Relaxed surfaces of ZnO (P63mc)

Miller indices refer to the conventional cell with roughly a = 3.2 Å, c = 5.2 Å. A slab's termination, or an adsorbate's site, needn't be the most stable one. Unless it was free, the lattice is the bulk crystal's, which may come from another functional.

A (11-20) slab (14 O and 14 Zn atoms), relaxed in r2SCAN+rVV10:
28
Lattice="5.1955 0 0 0 5.5865 0 0 0 23.6161" pbc="T T F"
O 4.547 1.823 6.954
O 1.949 3.764 6.954
Zn 2.719 2.073 7.191
Zn 0.121 3.513 7.191
Zn 5.176 0.896 8.534
Zn 2.578 4.69 8.534
O 1.951 0.954 8.578
O 4.548 4.632 8.578
O 4.556 1.844 10.183
Zn 2.583 1.877 10.211
O 1.959 3.743 10.183
Zn 5.18 3.71 10.211
O 1.951 0.937 11.808
Zn 5.172 0.928 11.808
O 4.549 4.65 11.808
Zn 2.574 4.658 11.808
O 4.556 1.844 13.434
Zn 2.583 1.877 13.405
O 1.959 3.743 13.434
Zn 5.18 3.71 13.405
O 1.951 0.954 15.038
O 4.548 4.632 15.038
Zn 5.176 0.896 15.082
Zn 2.578 4.69 15.082
Zn 2.719 2.073 16.425
Zn 0.121 3.513 16.425
O 4.547 1.823 16.662
O 1.949 3.764 16.662

A (11-20) slab (22 O and 22 Zn atoms), relaxed in r2SCAN+rVV10 with the first 12 atoms held:
44
Lattice="5.1955 0 0 0 5.5865 0 0 0 30.0669" pbc="T T F"
Zn 2.599 1.862 13.421
O 4.571 1.862 13.421
Zn 0.001 3.724 13.421
O 1.973 3.724 13.421
Zn 0.001 0.931 15.033
O 1.973 0.931 15.033
Zn 2.599 4.655 15.033
O 4.571 4.655 15.033
Zn 2.599 1.862 16.646
O 4.571 1.862 16.646
Zn 0.001 3.724 16.646
O 1.973 3.724 16.646
O 4.553 1.821 6.954
O 1.955 3.766 6.954
Zn 2.726 2.076 7.192
Zn 0.128 3.511 7.192
Zn 5.186 0.895 8.531
Zn 2.588 4.691 8.531
O 1.96 0.955 8.579
O 4.558 4.631 8.579
O 4.568 1.846 10.18
Zn 2.594 1.875 10.214
O 1.97 3.741 10.18
Zn 5.192 3.711 10.214
O 1.967 0.933 11.811
Zn 5.188 0.931 11.801
Zn 2.59 4.656 11.801
O 4.564 4.654 11.811
O 1.967 0.933 18.256
Zn 5.188 0.931 18.266
Zn 2.59 4.656 18.266
O 4.564 4.654 18.256
O 4.568 1.846 19.887
Zn 2.594 1.875 19.853
O 1.97 3.741 19.887
Zn 5.192 3.711 19.853
Zn 5.186 0.895 21.536
O 1.96 0.955 21.487
O 4.558 4.631 21.487
Zn 2.588 4.691 21.536
Zn 2.726 2.076 22.875
Zn 0.128 3.511 22.875
O 4.553 1.821 23.113
O 1.955 3.766 23.113
